Relaxed surfaces of BaNb7O9 (P4/mmm)

Miller indices refer to the conventional cell with roughly a = 4.2 Å, c = 12.4 Å. A slab's termination, or an adsorbate's site, needn't be the most stable one. Unless it was free, the lattice is the bulk crystal's, which may come from another functional.

A (201) slab (5 Ba, 35 Nb and 45 O atoms), relaxed in r2SCAN with the first 34 atoms held:
85
Lattice="4.201 0 0 0 25.2381 0 0 0 25.8229" pbc="T T F"
O 0 5.785 11.007
Nb 2.101 5.785 11.007
O 2.101 18.404 11.007
O 0 20.434 11.349
Nb 0 7.889 11.362
Nb 2.101 20.508 11.362
O 0 9.947 11.709
Nb 2.101 9.854 11.694
O 2.101 22.566 11.709
O 2.101 11.92 12.042
Ba 0 24.539 12.042
O 2.101 1.274 12.376
O 0 13.893 12.376
Nb 2.101 13.986 12.391
Nb 2.101 3.331 12.723
O 0 3.405 12.735
Nb 0 15.95 12.723
O 2.101 5.435 13.078
O 0 18.055 13.078
Nb 2.101 18.055 13.078
O 0 7.465 13.421
Nb 2.101 7.54 13.433
Nb 0 20.159 13.433
O 2.101 9.597 13.781
Nb 2.101 22.123 13.765
O 0 22.216 13.781
Ba 0 11.57 14.114
O 2.101 24.189 14.114
O 0 0.924 14.447
O 2.101 13.543 14.447
Nb 2.101 1.017 14.462
Nb 0 2.982 14.794
Nb 2.101 15.601 14.794
O 0 15.675 14.807
O 0 14.836 8.039
Ba 0 0.287 8.081
O 2.101 12.838 8.062
O 2.101 2.006 8.271
Nb 2.101 14.666 8.352
O 0 4.032 8.597
O 0 18.899 8.572
Nb 2.101 4.049 8.719
Nb 0 16.776 8.698
O 2.101 6.1 8.981
Nb 2.101 18.763 8.988
O 0 8.193 9.33
Nb 2.101 8.171 9.429
Nb 0 20.855 9.361
O 0 22.944 9.521
Ba 0 11.932 9.585
O 2.101 10.165 9.681
Nb 2.101 22.75 9.691
O 2.101 24.849 9.712
O 0 1.597 10.343
Nb 2.101 1.763 10.305
O 2.101 14.294 10.288
Nb 0 3.697 10.612
Nb 2.101 16.348 10.621
O 0 16.417 10.677
O 0 5.082 15.075
Nb 2.101 5.105 15.184
O 2.101 17.71 15.169
O 0 19.667 15.478
Nb 0 7.177 15.551
Nb 2.101 19.807 15.566
O 0 9.254 15.78
O 2.101 21.925 15.937
Nb 2.101 9.318 15.997
O 2.101 11.307 16.038
Ba 0 23.994 16.087
Nb 2.101 13.319 16.428
O 2.101 0.566 16.461
Nb 2.101 2.6 16.707
O 0 13.243 16.655
O 0 2.615 16.816
Nb 0 15.291 16.775
O 2.101 4.647 17.187
Nb 2.101 17.337 17.168
Nb 2.101 6.671 17.426
O 0 6.708 17.521
Nb 0 19.369 17.483
O 0 17.257 17.579
O 2.101 8.677 17.732
Nb 2.101 21.178 17.829
O 0 21.319 18.153

A (211) slab (6 Ba, 42 Nb and 54 O atoms), relaxed in r2SCAN with the first 42 atoms held:
102
Lattice="9.3938 0 0 -3.7575 12.5841 0 0 0 28.1824" pbc="T T F"
O 4.697 0.701 11.923
O 2.818 6.993 11.923
Nb 2.818 4.883 12.241
O 7.515 4.958 12.23
Nb 0.939 11.213 12.236
O 5.636 11.307 12.222
Nb 5.636 9.243 12.533
O 2.818 2.82 12.553
Ba 7.515 0.841 12.852
Nb 0.939 7.134 12.852
O 5.636 7.134 12.852
Nb 5.636 5.024 13.17
O -0.939 11.447 13.15
O 5.636 2.96 13.482
Nb 0.939 3.054 13.468
O 3.758 9.309 13.473
Nb -0.939 9.384 13.462
O 0.939 0.982 13.78
O -0.939 7.274 13.78
Nb -0.939 5.164 14.099
O 3.758 5.238 14.088
Nb -2.818 11.494 14.093
O 1.879 11.587 14.079
O 8.454 3.101 14.411
Nb 1.879 9.524 14.391
Ba 3.758 1.122 14.709
O 1.879 7.414 14.709
Nb 6.576 7.414 14.709
Nb 1.879 5.304 15.028
O 4.697 11.727 15.008
O 1.879 3.241 15.339
Nb 6.576 3.334 15.325
O 0 9.59 15.331
Nb 4.697 9.664 15.32
O 6.576 1.262 15.638
O 4.697 7.554 15.638
O 0 5.519 15.946
O -1.879 11.868 15.937
Nb 4.697 5.444 15.957
Nb 2.818 11.774 15.951
Nb -1.879 9.804 16.248
O 4.697 3.381 16.268
O 5.508 8.529 8.001
O 3.575 10.666 8.655
Nb 3.772 8.675 8.896
O 3.701 6.524 9.108
Ba 1.852 12.57 9.225
Nb 3.564 4.52 9.596
O -2.865 10.805 9.551
O 3.769 2.509 9.707
Nb 6.402 8.815 9.668
O 1.829 8.773 9.776
O 8.43 0.505 9.854
O 6.532 6.698 10.019
Nb 8.289 2.377 10.112
Nb 4.703 10.886 10.286
O 1.817 4.686 10.385
O 0.088 11.02 10.399
O 6.467 2.584 10.529
Nb 6.58 4.788 10.464
Nb 0.1 8.988 10.752
Ba 1.955 0.325 10.922
Nb 4.656 6.815 10.885
O 0.032 6.885 11.033
Nb 0.052 4.905 11.312
O 2.827 11.201 11.353
Nb 4.625 2.815 11.535
O 0.075 2.705 11.59
O -1.864 9.04 11.614
Nb 2.792 9.099 11.565
Ba 0.024 1.452 16.379
O -1.809 7.691 16.487
Nb 2.829 7.689 16.64
Nb 7.564 5.622 16.902
O 0.949 12.051 16.937
O 5.652 9.761 17.126
Nb 0.85 10.017 17.142
O 7.476 3.514 17.207
Nb 2.821 3.606 17.259
O 2.875 1.487 17.499
O 0.976 7.892 17.591
O 3.924 12.159 17.741
O 5.691 5.746 17.797
Nb -1.172 12.092 17.857
Nb 0.97 5.75 17.961
O 0.964 3.646 18.09
Nb 3.927 10.129 18.113
Ba 5.587 1.748 18.341
Nb -0.948 7.986 18.375
O 3.69 8.058 18.524
Nb 3.786 5.864 18.792
Nb -0.904 3.833 18.908
O 3.881 3.858 18.897
Nb -2.72 9.922 18.934
O 8.584 1.736 19.18
Nb 5.371 12.435 19.225
Nb 6.711 6.302 19.504
O 2.01 5.996 19.567
O -2.133 11.995 19.615
Nb 4.978 8.32 20.053
O 7.302 4.499 20.216
O -2.224 8.215 20.2

A (212) slab (6 Ba, 42 Nb and 54 O atoms), relaxed in r2SCAN with the first 37 atoms held:
102
Lattice="9.3938 0 0 1.8788 12.998 0 0 0 26.6185" pbc="T T F"
O 7.515 4.903 11.524
Nb 2.818 4.993 11.497
Nb 3.758 11.529 11.486
O 4.697 0.8 11.782
O 5.636 7.244 11.799
Nb 10.333 7.172 11.82
O 2.818 2.987 12.103
O 3.758 9.486 12.103
Nb 8.454 9.486 12.103
O 0.939 5.174 12.424
O 1.879 11.729 12.407
Nb 6.576 11.8 12.385
Nb 2.818 0.981 12.709
O 7.515 1.071 12.681
Nb 3.758 7.443 12.72
Ba 5.636 3.259 13.002
O 6.576 9.758 13.002
O 3.758 5.446 13.323
Nb 8.454 5.536 13.296
Nb 9.394 12.072 13.285
O 0.939 1.343 13.581
Nb 6.576 7.715 13.619
O 1.879 7.787 13.597
O 8.454 3.53 13.901
Nb 4.697 10.029 13.901
O 9.394 10.029 13.901
O 6.576 5.717 14.222
Nb 2.818 12.344 14.184
O 7.515 12.272 14.206
Nb 8.454 1.524 14.507
O 3.758 1.615 14.48
Nb 9.394 7.987 14.518
Ba 1.879 3.802 14.801
O 2.818 10.301 14.801
O 9.394 5.989 15.121
Nb 4.697 6.079 15.094
Nb 5.636 12.615 15.083
O 7.787 4.201 7.914
O 3.915 12.12 7.921
O 3.685 5.971 8.304
Nb 8.436 6.169 8.345
Nb 9.64 3.754 8.494
O 0.893 1.939 8.613
O 1.962 8.196 8.702
Nb 6.595 8.313 8.708
Nb 4.654 10.656 8.935
O 9.276 10.768 8.902
Nb 1.926 6.258 9.017
O 5.498 0.006 9.218
O 4.655 8.573 9.195
Nb 2.763 12.94 9.249
Ba 3.797 2.155 9.485
Nb 7.506 11.079 9.589
Nb 6.802 4.414 9.697
O 1.646 4.321 9.846
Nb 4.756 6.502 9.861
O 8.434 0.306 10.035
O 9.4 6.772 10.003
Nb 2.802 8.94 10.216
O 6.48 2.483 10.301
O 7.524 8.966 10.318
Nb 10.285 11.24 10.491
O 4.701 4.574 10.604
O 5.62 11.159 10.636
Nb 6.57 0.463 10.859
O 1.906 0.562 10.872
Nb 7.487 6.907 10.897
O 10.34 9.227 11.19
Ba 9.364 2.679 11.46
O 6.592 1.88 15.345
Nb 2.803 8.258 15.431
O 7.503 8.309 15.393
O 5.625 10.555 15.713
O 4.725 4.091 15.759
Nb 10.361 10.546 15.761
O 2.804 6.225 15.995
O 3.744 12.825 16.022
Nb 8.424 12.878 16.022
Nb 4.748 2.067 16.329
O 9.293 2.175 16.318
Nb 5.566 8.472 16.289
Ba 7.44 4.56 16.602
O 8.467 10.824 16.565
O 5.54 6.538 16.894
Nb 9.353 0.05 16.969
Nb 10.346 6.681 17.011
O 2.877 2.516 17.214
Nb 8.464 8.73 17.156
O 3.799 8.869 17.175
Nb 6.656 11.176 17.361
O 1.879 11.084 17.531
Nb 2.898 0.472 17.664
O 8.492 6.87 17.742
Nb 1.03 2.673 17.772
O 1.012 4.601 17.761
O 7.539 0.323 17.87
Nb 1.986 9.025 17.969
O 5.626 2.746 18.16
Ba 3.78 5.096 18.264
Nb 5.759 0.848 18.483
O 2.056 7.164 18.632
O 6.08 12.443 18.888

A (212) slab (6 Ba, 42 Nb and 54 O atoms), relaxed in r2SCAN with the first 40 atoms held:
102
Lattice="9.3938 0 0 1.8788 12.998 0 0 0 27.2328" pbc="T T F"
Nb 5.636 5.814 11.535
Nb 6.576 12.35 11.524
Ba 7.515 1.629 11.818
O 8.454 8.128 11.818
O 5.636 3.817 12.139
Nb 0.939 3.907 12.111
Nb 1.879 10.443 12.1
Nb 8.454 6.086 12.435
O 3.758 6.158 12.413
O 4.697 12.712 12.396
O 0.939 1.901 12.717
O 1.879 8.4 12.717
Nb 6.576 8.4 12.717
O 8.454 4.088 13.038
O 9.394 10.642 13.021
Nb 4.697 10.714 13
Nb 1.879 6.357 13.334
Nb 2.818 12.893 13.323
O 7.515 12.983 13.296
Ba 3.758 2.172 13.616
O 4.697 8.671 13.616
O 1.879 4.36 13.937
Nb 6.576 4.45 13.91
Nb 7.515 10.986 13.899
O 8.454 0.257 14.195
Nb 4.697 6.629 14.233
O 9.394 6.701 14.212
O 6.576 2.444 14.516
Nb 2.818 8.943 14.516
O 7.515 8.943 14.516
O 4.697 4.631 14.836
O 5.636 11.185 14.82
Nb 10.333 11.257 14.798
Nb 6.576 0.438 15.121
O 1.879 0.528 15.094
Nb 7.515 6.9 15.133
Ba 9.394 2.716 15.415
O 10.333 9.215 15.415
Nb 2.818 4.993 15.708
Nb 3.758 11.529 15.697
O 5.774 6.694 7.905
O 9.228 11.222 7.959
Ba 5.617 0.164 8.289
O 5.942 2.984 8.514
Nb 9.2 9.352 8.671
Nb 7.907 2.83 8.95
O 1.777 5.071 8.911
Nb 6.479 5.102 8.936
O 2.728 11.552 8.871
O 8.138 0.853 9.003
O 9.385 7.345 9.07
Nb 4.666 7.379 9.258
O 7.44 9.595 9.446
Nb 2.807 9.698 9.511
Nb 10.286 11.749 9.602
Nb 9.404 5.311 9.651
O 5.682 11.878 9.746
O 2.757 7.563 9.928
Ba 1.831 0.943 10.118
Nb 4.927 3.373 10.285
Nb 5.68 9.964 10.344
O 9.285 3.246 10.353
Nb 2.834 5.443 10.51
O 7.505 5.739 10.595
O 8.45 12.164 10.628
O 4.691 1.323 10.656
Nb 10.31 7.892 10.817
O 5.632 7.888 10.946
O 2.838 3.494 11.208
O 3.766 10.124 11.232
Nb 8.458 10.162 11.203
O 1.887 12.452 11.483
O 7.494 4.901 15.724
O 4.694 0.834 16.038
O 5.633 7.237 15.995
Nb 10.333 7.189 16.044
O 2.875 2.945 16.308
O 3.742 9.461 16.287
Nb 8.474 9.463 16.407
O 0.933 5.174 16.559
O 1.882 11.6 16.647
Nb 6.553 11.896 16.737
Nb 2.616 1.016 16.92
O 7.75 1.024 16.854
Nb 3.723 7.335 16.931
Ba 5.659 3.495 17.246
O 3.803 5.477 17.412
O 6.633 9.789 17.375
Nb 9.358 12.037 17.601
Nb 8.607 5.555 17.694
Nb 6.635 7.623 17.704
O 1.961 7.791 17.783
Nb 4.723 10.031 17.885
Nb 9.124 1.575 18.249
O 8.555 3.396 18.151
O 9.394 10.022 18.169
O 6.717 5.791 18.326
Nb 2.906 12.201 18.284
O 7.62 12.324 18.334
Nb 9.598 8.009 18.572
O 1.642 1.18 18.71
O 9.416 6.226 19.332

A (213) slab (6 Ba, 42 Nb and 54 O atoms), relaxed in r2SCAN with the first 40 atoms held:
102
Lattice="9.3938 0 0 -1.8788 13.66 0 0 0 27.8396" pbc="T T F"
O 2.818 0.503 12.178
O 0.939 2.713 12.208
O 8.454 4.924 12.238
Nb 1.879 7.212 12.233
O 4.697 9.543 12.208
Nb 7.515 11.875 12.184
O 5.636 0.89 13.034
Nb 0.939 12.262 13.039
Nb 0.939 0.804 13.073
Ba 3.758 3.101 13.064
O 1.879 5.311 13.094
Nb 6.576 5.397 13.055
Nb 4.697 7.599 13.089
O 0 7.668 13.058
Nb 2.818 9.931 13.064
O 7.515 9.931 13.064
O 5.636 12.194 13.07
O 8.454 1.278 13.89
O 6.576 3.488 13.92
O 4.697 5.699 13.95
Nb 7.515 7.987 13.945
O 0.939 10.318 13.92
Nb 3.758 12.65 13.895
O 1.879 1.666 14.745
Nb 6.576 1.58 14.784
Ba 0 3.876 14.775
O 7.515 6.086 14.805
Nb 2.818 6.172 14.767
Nb 0.939 8.375 14.8
O 5.636 8.443 14.769
Nb -0.939 10.706 14.775
O 3.758 10.706 14.775
O 1.879 12.969 14.782
Nb 6.576 13.037 14.751
O 4.697 2.053 15.601
O 2.818 4.264 15.631
O 6.576 11.094 15.631
Nb 0 13.425 15.606
O 0.939 6.474 15.661
Nb 3.758 8.762 15.656
O 5.691 11.967 8.052
Nb 5.392 10.224 8.947
O -1.145 12.474 8.874
O 8.541 1.228 9.076
Nb 6.421 13.09 9.412
Ba 1.852 1.179 9.539
O 2.093 4.028 9.612
O 5.608 8.352 9.578
Nb 2.758 6.143 9.738
O 7.417 6.061 9.736
O 3.654 10.651 9.666
Nb -0.976 10.753 9.733
O 1.849 12.969 9.724
Nb 0.909 8.392 9.859
Nb 4.046 3.966 10.131
O 4.451 2.072 10.419
Nb 5.69 6.46 10.443
O -0.991 8.708 10.38
Nb 1.91 11.188 10.496
O 4.71 13.406 10.535
Nb 4.678 0.032 11.346
O 0.022 0.081 11.34
Ba 7.496 2.32 11.321
Nb 1.169 4.625 11.343
Nb -0.918 6.726 11.261
O 3.746 7.005 11.296
Nb 6.566 9.193 11.264
Nb 4.666 11.467 11.332
O 5.455 4.571 11.446
O 1.89 9.167 11.376
O -0.001 11.434 11.373
Ba 5.678 4.664 16.322
O 7.613 2.46 16.427
O 0.015 11.451 16.446
Nb 2.593 2.353 16.496
O 3.752 6.852 16.535
Nb 8.434 6.959 16.489
O 1.879 9.193 16.469
Nb 6.59 9.175 16.496
O -1.874 13.632 16.523
Nb 4.679 0.253 16.587
Nb 4.71 11.465 16.582
O 6.552 7.229 17.316
Nb 7.503 0.533 17.395
O 8.646 4.972 17.368
Nb -0.03 9.47 17.358
O 2.878 11.912 17.462
Nb -0.397 3.072 17.773
Nb 1.034 0.818 18.078
O 5.734 0.869 18.103
O 0.003 7.675 18.115
Nb 2.837 9.871 18.092
O 7.612 10.019 18.146
Nb 0.945 12.186 18.067
O 1.563 2.982 18.19
Ba 1.798 5.883 18.222
Nb 4.836 7.91 18.324
O 5.631 12.279 18.25
Nb 5.881 10.373 18.901
O 2.981 8.139 19.012
O -0.176 13.034 19.315
O 5.636 8.717 19.896

A (101) slab (6 Ba, 42 Nb and 54 O atoms), relaxed in r2SCAN:
102
Lattice="8.402 0 0 0 13.1331 0 0 0 27.7409" pbc="T T F"
O 2.101 6.125 7.923
O 2.101 12.683 8.165
O 4.227 1.422 8.377
O 8.376 1.422 8.377
O 4.244 8.063 8.528
O 8.359 8.063 8.528
Nb 2.101 1.34 8.664
Nb 6.302 1.417 8.72
Nb 2.101 8.015 8.671
Nb 6.302 8.255 8.725
O 2.101 9.918 9.327
Nb 4.268 3.228 9.37
Nb 8.335 3.228 9.37
O 6.302 10.07 9.374
Nb 2.101 5.259 9.578
O 4.244 5.269 9.692
O 8.359 5.269 9.692
Ba 0.159 11.697 9.801
Ba 4.042 11.697 9.801
Nb 6.302 5.211 10.011
Nb 4.23 7.3 10.431
Nb 8.373 7.3 10.431
O 6.302 0.51 10.477
O 2.101 0.64 10.535
Nb 6.302 2.533 11.171
Nb 2.101 2.628 11.199
Nb 2.101 9.133 11.2
O 4.204 2.602 11.28
O 8.399 2.602 11.28
O 0.006 9.217 11.289
O 4.195 9.217 11.289
Nb 6.302 9.184 11.25
O 2.101 4.6 11.806
O 2.101 11.161 11.827
O 6.302 4.534 11.921
O 6.302 11.115 11.994
O 0 6.509 12.469
O 4.201 6.509 12.469
Nb 2.101 6.57 12.524
Nb 6.302 6.581 12.547
O 0.001 13.031 12.505
O 4.2 13.031 12.505
Nb 2.101 0.006 12.557
Nb 6.302 13.094 12.592
O 2.101 8.542 13.236
O 6.302 8.535 13.247
Nb 4.205 1.839 13.275
Nb 8.398 1.839 13.275
Nb 2.101 3.888 13.803
O 0 3.879 13.87
O 4.201 3.879 13.87
Nb 6.302 3.87 13.938
Ba 0 10.445 13.87
Ba 4.201 10.445 13.87
Nb 0.004 5.919 14.466
Nb 4.197 5.919 14.466
O 6.302 12.349 14.505
O 2.101 12.356 14.493
Nb 2.101 7.797 15.149
Nb 2.101 1.177 15.194
Nb 6.302 1.187 15.217
Nb 6.302 7.752 15.184
O -0.001 7.86 15.236
O 4.202 7.86 15.236
O 0 1.249 15.271
O 4.201 1.249 15.271
O 2.101 9.776 15.747
O 2.101 3.224 15.82
O 6.302 3.158 15.935
O 6.302 9.73 15.913
Nb 6.302 5.13 16.542
O 0.003 5.156 16.461
O 4.198 5.156 16.461
Nb 2.101 11.707 16.491
O 4.207 11.674 16.452
O 8.396 11.674 16.452
Nb 6.302 11.758 16.54
Nb 2.101 5.225 16.57
O 6.302 7.117 17.206
Nb 0.029 0.458 17.31
Nb 4.172 0.458 17.31
O 2.101 7.247 17.264
Nb 2.101 2.547 17.73
Ba 4.36 9.194 17.94
Ba 8.243 9.194 17.94
O 0.043 2.489 18.049
O 4.158 2.489 18.049
Nb 6.302 2.499 18.163
Nb 0.067 4.53 18.37
Nb 4.134 4.53 18.37
O 2.101 10.821 18.367
O 6.302 10.973 18.414
Nb 2.101 6.341 19.021
Nb 2.101 12.636 19.016
Nb 6.302 6.417 19.077
Nb 6.302 12.876 19.07
O 0.043 12.827 19.213
O 4.158 12.827 19.213
O 0.026 6.335 19.363
O 4.175 6.335 19.363
O 6.302 8.208 19.576
O 6.302 1.632 19.817

A (112) slab (4 Ba, 28 Nb and 36 O atoms), relaxed in r2SCAN with the first 30 atoms held:
68
Lattice="5.9411 0 0 0 13.7886 0 0 0 26.976" pbc="T T F"
O 0 1.197 11.487
Nb 0 8.058 11.471
O 1.485 12.395 11.896
O 4.456 12.395 11.896
Nb 1.485 5.62 11.953
Nb 4.456 5.62 11.953
Nb 2.971 3.054 12.374
O 0 9.949 12.374
Ba 2.971 9.949 12.374
Nb 1.485 0.489 12.795
Nb 4.456 0.489 12.795
O 1.485 7.503 12.852
O 4.456 7.503 12.852
O 0 4.912 13.261
Nb 0 11.84 13.277
O 1.485 2.415 13.715
O 4.456 2.415 13.715
Nb 2.971 6.778 14.152
O 2.971 13.705 14.168
Nb 1.485 4.34 14.634
Nb 4.456 4.34 14.634
O 1.485 11.115 14.577
O 4.456 11.115 14.577
Nb 0 1.775 15.055
Ba 0 8.669 15.055
O 2.971 8.669 15.055
O 1.485 6.223 15.533
O 4.456 6.223 15.533
Nb 1.485 12.998 15.476
Nb 4.456 12.998 15.476
O 0 5.766 8.448
O 2.971 2.424 8.917
Nb 2.971 9.312 9.032
Nb 1.475 6.946 9.35
Nb 4.466 6.946 9.35
O 1.478 13.7 9.36
O 4.463 13.7 9.36
O 2.971 11.215 9.565
Ba 0 11.581 9.662
Nb 0 4.348 9.877
Nb 1.568 1.736 10.07
Nb 4.374 1.736 10.07
O 1.514 8.862 10.231
O 4.427 8.862 10.231
O 2.971 6.211 10.564
Nb 2.971 13.147 10.556
O 1.486 3.689 11.069
O 4.456 3.689 11.069
O 2.971 3.592 15.906
Nb 2.971 10.576 15.966
O 1.472 1.115 16.387
O 4.469 1.115 16.387
O 0 12.357 16.78
Nb 0 5.412 16.876
Nb 1.472 3.088 17.226
Nb 4.469 3.088 17.226
O 1.551 9.79 17.31
O 4.39 9.79 17.31
Nb 2.971 0.412 17.811
Ba 2.971 6.959 17.836
O 0 7.338 18.019
O 1.493 4.832 18.093
O 4.448 4.832 18.093
Nb 1.437 11.862 18.141
Nb 4.504 11.862 18.141
Nb 0 9.232 18.237
O 1.581 13.537 19.021
O 4.36 13.537 19.021

A (210) slab (6 Ba, 42 Nb and 54 O atoms), relaxed in r2SCAN with the first 34 atoms held:
102
Lattice="9.3938 0 0 0 12.443 0 0 0 26.1331" pbc="T T F"
O 2.818 0 11.658
O 7.515 2.001 11.658
Nb 2.818 2.096 11.658
Nb 7.515 4.088 11.658
Nb 2.818 6.222 11.658
O 7.515 6.222 11.658
Nb 7.515 8.355 11.658
Nb 2.818 10.348 11.658
O 7.515 10.442 11.658
Ba 5.636 0 12.597
O 0.939 2.001 12.597
Nb 0.939 4.088 12.597
O 5.636 4.163 12.597
O 0.939 6.222 12.597
O 5.636 8.28 12.597
Nb 0.939 8.355 12.597
O 0.939 10.442 12.597
O 8.454 0 13.536
O 3.758 2.001 13.536
Nb 8.454 2.096 13.536
Nb 3.758 4.088 13.536
O 3.758 6.222 13.536
Nb 8.454 6.222 13.536
Nb 3.758 8.355 13.536
Nb 8.454 10.348 13.536
O 3.758 10.442 13.536
Ba 1.879 0 14.476
O 6.576 2.001 14.476
Nb 6.576 4.088 14.476
O 1.879 4.163 14.476
O 6.576 6.222 14.476
O 1.879 8.28 14.476
Nb 6.576 8.355 14.476
O 6.576 10.442 14.476
O 1.632 0 7.358
O 5.645 6.222 7.801
O 5.56 2.157 7.942
O 5.56 10.286 7.942
Nb 5.503 4.14 8.039
Nb 5.503 8.303 8.039
Nb 0.827 6.222 8.053
Nb 0.792 1.594 8.198
Nb 0.792 10.849 8.198
Ba 4.115 0 8.674
O 8.41 2.023 8.806
O 3.709 4.178 8.84
O 8.379 6.222 8.755
O 3.709 8.265 8.84
O 8.41 10.42 8.806
Nb 8.526 4.132 8.901
Nb 8.526 8.311 8.901
Nb 6.542 2.113 9.703
Nb 1.911 4.059 9.722
O 1.911 6.222 9.729
Nb 6.501 6.222 9.712
Nb 1.911 8.384 9.722
Nb 6.542 10.33 9.703
O 6.495 0 9.839
O 1.919 1.926 9.763
O 1.919 10.517 9.763
O 4.699 2.01 10.721
Nb 4.728 4.088 10.693
O 0.007 4.16 10.738
O 4.702 6.222 10.744
O 0.007 8.283 10.738
Nb 4.728 8.355 10.693
O 4.699 10.433 10.721
Ba 9.263 0 10.97
O 0.017 6.222 15.345
O 9.373 1.959 15.422
Nb 4.733 2.131 15.442
Nb 4.733 10.312 15.442
O 9.373 10.484 15.422
O 4.753 0 15.471
Nb 0.054 4.078 15.464
Nb 4.755 6.222 15.507
Nb 0.054 8.365 15.464
Ba 7.444 0 16.317
O 7.534 4.172 16.348
O 7.534 8.271 16.348
O 2.86 1.944 16.393
O 2.827 6.222 16.443
O 2.86 10.499 16.393
Nb 2.867 4.053 16.464
Nb 2.867 8.39 16.464
O 5.653 1.995 17.238
Nb 0.921 2.125 17.209
Nb 0.894 6.222 17.162
Nb 0.921 10.318 17.209
O 5.653 10.448 17.238
O 1.049 0 17.304
Nb 5.598 4.099 17.298
O 5.71 6.222 17.284
Nb 5.598 8.344 17.298
Ba 3.936 0 17.968
O 3.863 4.082 18.141
Nb 8.553 4.308 18.093
Nb 8.553 8.135 18.093
O 3.863 8.361 18.141
O 9.21 2.591 18.727
O 8.858 6.222 18.734
O 9.21 9.852 18.727

A (213) slab (6 Ba, 42 Nb and 54 O atoms), relaxed in r2SCAN with the first 40 atoms held:
102
Lattice="9.3938 0 0 -1.8788 13.66 0 0 0 26.1282" pbc="T T F"
O 2.818 0.503 11.323
Nb 7.515 11.875 11.328
O 0.939 2.713 11.353
O 8.454 4.924 11.383
Nb 1.879 7.212 11.378
O 4.697 9.543 11.353
Nb 0.939 0.804 12.217
O 5.636 0.89 12.178
Ba 3.758 3.101 12.208
O 1.879 5.311 12.238
Nb 6.576 5.397 12.199
Nb 4.697 7.599 12.233
O 0 7.668 12.202
Nb 2.818 9.931 12.208
O 7.515 9.931 12.208
O 5.636 12.194 12.215
Nb 0.939 12.262 12.184
O 8.454 1.278 13.034
Nb 3.758 12.65 13.039
O 6.576 3.488 13.064
O 4.697 5.699 13.094
Nb 7.515 7.987 13.089
O 0.939 10.318 13.064
Nb 6.576 1.58 13.929
O 1.879 1.666 13.89
Ba 0 3.876 13.92
O 7.515 6.086 13.95
Nb 2.818 6.172 13.911
Nb 0.939 8.375 13.945
O 5.636 8.443 13.914
Nb -0.939 10.706 13.92
O 3.758 10.706 13.92
O 1.879 12.969 13.926
Nb 6.576 13.037 13.895
O 4.697 2.053 14.745
O 2.818 4.264 14.775
O 0.939 6.474 14.805
Nb 3.758 8.762 14.8
O 6.576 11.094 14.775
Nb 0 13.425 14.751
O 7.326 11.683 7.633
O 8.908 0.936 8.05
Nb -0.136 5.563 8.152
O 7.501 6.123 8.731
Ba 1.88 1.454 8.809
O 0.062 3.774 8.787
Nb 6.536 13.026 8.794
Nb 2.761 6.103 8.904
O 5.699 8.321 8.929
Nb -1.021 10.7 8.896
O 3.675 10.789 8.88
O 1.757 13.049 8.889
Nb 0.896 8.279 8.987
Nb 4.571 3.831 9.135
O 4.794 1.972 9.49
O 2.698 4.077 9.472
O -0.979 8.734 9.523
Nb 1.914 11.194 9.529
Nb 5.691 6.51 9.621
O 4.734 13.352 9.611
Nb 6.542 9.139 10.447
Nb 4.72 0.014 10.462
O 9.345 0.136 10.509
Ba 7.633 2.328 10.482
O 5.715 4.505 10.527
Nb 0.916 4.65 10.454
Nb -0.912 6.82 10.495
O 3.764 6.901 10.469
O 1.911 9.155 10.466
O -0.006 11.41 10.53
Nb 4.573 11.433 10.488
Ba 5.598 4.616 15.513
O -0.009 0.116 15.644
O 7.436 2.515 15.61
O 1.881 9.215 15.597
O -0.009 11.465 15.633
Nb 4.632 0.164 15.663
Nb 2.83 2.365 15.654
O 3.75 6.819 15.686
Nb -0.936 6.954 15.672
Nb 6.595 9.192 15.724
Nb 4.725 11.484 15.712
O 0.938 2.923 16.396
Nb 7.473 0.527 16.509
O 6.58 7.194 16.507
O 8.499 5.011 16.593
Nb -0.048 9.468 16.594
O 2.837 11.896 16.566
Nb 8.541 3.098 17.114
Nb 0.964 1.001 17.208
O 0.12 7.599 17.245
Nb 4.775 7.773 17.165
Nb 2.819 9.942 17.224
Nb 0.963 12.346 17.178
O 5.53 12.369 17.209
Ba 1.836 5.56 17.26
O 7.606 9.849 17.279
O 5.635 0.95 17.38
O 3.693 3.303 17.351
Nb 3.842 1.471 17.958
O 3.52 8.576 18.412
O 2.311 0.124 18.54

A (101) slab (3 Ba, 21 Nb and 27 O atoms), relaxed in r2SCAN with the first 23 atoms held:
51
Lattice="4.201 0 0 0 13.1331 0 0 0 28.4508" pbc="T T F"
O 2.101 0.552 11.88
Nb 0 7.244 11.923
Nb 2.101 2.529 12.548
O 0 2.6 12.572
Nb 2.101 9.132 12.56
O 0 9.221 12.59
O 2.101 4.551 13.23
O 2.101 11.117 13.23
O 0 6.501 13.889
Nb 2.101 6.573 13.913
O 0 13.013 13.87
Nb 2.101 13.103 13.901
Nb 0 1.857 14.538
O 2.101 8.549 14.58
O 0 3.879 15.22
Nb 2.101 3.879 15.22
Ba 0 10.445 15.22
Nb 0 5.901 15.903
O 2.101 12.341 15.861
Nb 2.101 1.185 16.528
Nb 2.101 7.788 16.54
O 0 1.256 16.552
O 0 7.878 16.57
O 2.101 2.08 8.162
O 0 3.987 8.631
Nb 2.101 4.003 8.725
O 2.101 5.943 9.286
O 2.101 12.424 9.426
Nb 2.101 1.071 9.729
O 0 1.248 9.979
O 0 7.882 9.985
Nb 2.101 7.883 10.092
Nb 0 3.277 10.516
O 2.101 9.786 10.661
Ba 0 11.593 10.961
Nb 2.101 5.194 11.207
O 0 5.221 11.327
O 2.101 3.194 17.237
O 2.101 9.785 17.396
O 0 5.109 17.863
Nb 2.101 11.885 17.852
Nb 2.101 5.178 17.98
O 0 11.651 18.022
Nb 0 0.555 18.456
O 2.101 7.192 18.646
Ba 0 9.031 19.025
Nb 2.101 2.526 19.162
O 0 2.366 19.544
Nb 0 4.473 19.789
Nb 2.101 6.248 20.448
O 0 6.304 20.741
